Relaxed surfaces of Sc2Ru2MnFe (Ama2)

Miller indices refer to the conventional cell with roughly a = 8.5 Å, b = 8.8 Å, c = 5.0 Å. A slab's termination, or an adsorbate's site, needn't be the most stable one. Unless it was free, the lattice is the bulk crystal's, which may come from another functional.

A (011) slab (6 Fe, 6 Mn, 12 Ru and 12 Sc atoms, net moment 0.6 μB), relaxed in r2SCAN with the first 12 atoms held:
36
Lattice="5.1106 0 0 0 8.4578 0 0 0 26.5596" pbc="T T F"
Sc 0.069 4.769 11.828
Mn 2.621 6.343 11.822
Sc 0.069 7.917 11.828
Ru 1.25 2.114 12.484
Mn 3.913 2.114 12.55
Ru 2.626 0 13.324
Ru 2.626 4.229 13.324
Fe 1.404 6.343 14.023
Ru 4.056 6.343 14.067
Sc 0.119 0.54 14.737
Fe 2.66 2.114 14.732
Sc 0.119 3.688 14.737
Mn 0.139 6.343 7.337
Sc 2.696 4.685 7.555
Sc 2.696 8.002 7.555
Mn 1.205 2.114 8.002
Ru 3.639 2.114 8.303
Ru 0.028 0.001 8.943
Ru 0.028 4.228 8.943
Ru 1.528 6.343 9.621
Fe 3.975 6.343 9.611
Sc 2.573 0.561 10.378
Fe 0.019 2.114 10.362
Sc 2.573 3.668 10.378
Sc 2.733 4.801 16.205
Mn 0.181 6.343 16.203
Sc 2.733 7.886 16.205
Ru 3.832 2.114 16.885
Mn 1.408 2.114 16.973
Ru 0.14 0.003 17.754
Ru 0.14 4.226 17.754
Ru 1.626 6.343 18.314
Fe 3.999 6.343 18.351
Sc 2.692 0.456 19.066
Fe 0.053 2.114 19.07
Sc 2.692 3.773 19.066

A (010) slab (6 Fe, 6 Mn, 12 Ru and 12 Sc atoms), relaxed in r2SCAN:
36
Lattice="5.0192 0 0 0 8.4578 0 0 0 27.0258" pbc="T T F"
Sc 2.464 4.758 7.623
Ru 0.014 6.343 7.626
Sc 2.464 7.929 7.623
Mn 3.749 2.114 8.24
Fe 1.299 2.114 8.483
Ru 0.032 0.022 9.045
Ru 0.032 4.207 9.045
Fe 1.267 6.343 9.793
Mn 3.727 6.343 9.788
Sc 2.518 0.522 10.53
Sc 2.518 3.707 10.53
Ru 4.99 2.114 10.651
Ru 2.502 6.343 11.926
Sc 0.001 4.775 12.02
Sc 0.001 7.912 12.02
Mn 1.243 2.114 12.756
Fe 3.755 2.114 12.779
Ru 2.558 0 13.513
Ru 2.558 4.229 13.513
Fe 3.755 6.343 14.247
Mn 1.243 6.343 14.27
Sc 0.001 0.546 15.006
Sc 0.001 3.683 15.006
Ru 2.502 2.114 15.1
Ru 4.99 6.343 16.375
Sc 2.518 4.751 16.496
Sc 2.518 7.936 16.496
Fe 1.267 2.114 17.233
Mn 3.727 2.114 17.238
Ru 0.032 4.251 17.981
Ru 0.032 8.436 17.981
Fe 1.299 6.343 18.543
Mn 3.749 6.343 18.786
Sc 2.464 0.529 19.402
Ru 0.014 2.114 19.4
Sc 2.464 3.7 19.402

A (110) slab (8 Fe, 8 Mn, 16 Ru and 16 Sc atoms), relaxed in r2SCAN:
48
Lattice="5.0192 0 0 0 12.2807 0 0 0 26.9342" pbc="T T F"
Mn 1.231 1.528 7.7
Sc 4.625 11.021 7.685
Fe 3.737 1.588 8.04
Sc 2.59 4.322 8.203
Ru 4.89 8.254 8.65
Ru 0.074 5.807 8.911
Ru 2.515 12.02 8.949
Ru 0.038 3.187 9.23
Sc 2.514 7.332 9.413
Mn 1.244 9.978 9.845
Fe 3.783 9.958 10.027
Sc 0.021 0.413 10.31
Sc 2.522 2.235 10.511
Fe 1.303 4.9 10.843
Mn 3.788 4.89 10.85
Sc 0.018 7.59 11.248
Ru 2.503 11.664 11.541
Ru 0.085 2.925 11.933
Ru 2.556 9.026 11.947
Ru 2.532 6.407 12.338
Sc 0.024 10.492 12.576
Mn 3.777 0.939 12.968
Fe 1.273 0.956 12.986
Sc 2.547 3.639 13.348
Sc 0.038 5.413 13.586
Fe 3.782 8.096 13.949
Mn 1.267 8.113 13.966
Sc 2.534 10.841 14.359
Ru 0.022 2.645 14.596
Ru 0.047 0.026 14.988
Ru 2.595 6.127 15.002
Ru 5.013 9.669 15.394
Sc 2.527 1.463 15.687
Mn 1.279 4.162 16.085
Fe 3.813 4.152 16.092
Sc 0.013 6.817 16.424
Sc 2.53 8.639 16.625
Fe 1.273 11.374 16.908
Mn 3.753 11.354 17.09
Sc 0.004 1.72 17.521
Ru 2.548 5.865 17.704
Ru 2.584 3.246 18.023
Ru 0.006 9.313 17.985
Ru 2.38 0.799 18.285
Sc 0.081 4.73 18.731
Fe 1.227 7.464 18.894
Mn 3.741 7.524 19.235
Sc 2.115 10.312 19.249

A (211) slab (8 Fe, 8 Mn, 16 Ru and 16 Sc atoms, net moment 0.1 μB), relaxed in r2SCAN with the first 18 atoms held:
48
Lattice="5.1106 0 0 -0.1812 12.1657 0 0 0 26.8187" pbc="T T F"
Sc 2.533 4.365 11.267
Fe 0.014 0.432 11.377
Ru -0.02 2.914 11.918
Ru 2.445 8.997 11.918
Mn -0.025 5.464 12.394
Sc 2.583 1.523 12.512
Mn 3.731 11.023 12.9
Ru 1.068 11.07 12.854
Sc -0.062 8.357 13.289
Sc 2.533 6.554 13.529
Fe 3.868 3.881 13.924
Ru 1.41 3.85 13.954
Sc 0.069 1.222 14.306
Fe 2.479 9.455 14.417
Ru -0.02 5.854 14.958
Ru 2.445 11.937 14.958
Mn 2.621 2.321 15.434
Sc -0.062 10.545 15.552
Sc 2.5 0.61 7.617
Fe 3.783 10.267 7.866
Ru 1.281 10.296 8.064
Sc 0.053 7.527 8.211
Fe 2.546 3.719 8.348
Ru 4.817 12.156 8.932
Ru 2.42 5.98 8.998
Mn 2.534 8.596 9.314
Sc -0.04 4.642 9.445
Ru 3.677 2.078 9.743
Mn 1.215 2.048 9.811
Sc 2.39 11.449 10.283
Sc -0.081 9.679 10.485
Fe 1.248 7.05 10.876
Ru 3.937 7.005 10.885
Mn 1.245 7.877 15.925
Ru 3.68 7.925 15.897
Sc 2.554 5.24 16.33
Sc 0.068 3.444 16.532
Fe 1.423 0.683 16.946
Ru 4.114 0.705 17.08
Sc 2.541 10.261 17.323
Fe -0.05 6.309 17.453
Ru 2.721 2.712 17.937
Ru 0.016 8.852 17.859
Sc 2.424 7.419 18.587
Mn 0.002 11.175 18.6
Ru 1.254 4.681 18.658
Mn 3.844 4.677 19.109
Sc 0.288 2.075 19.174
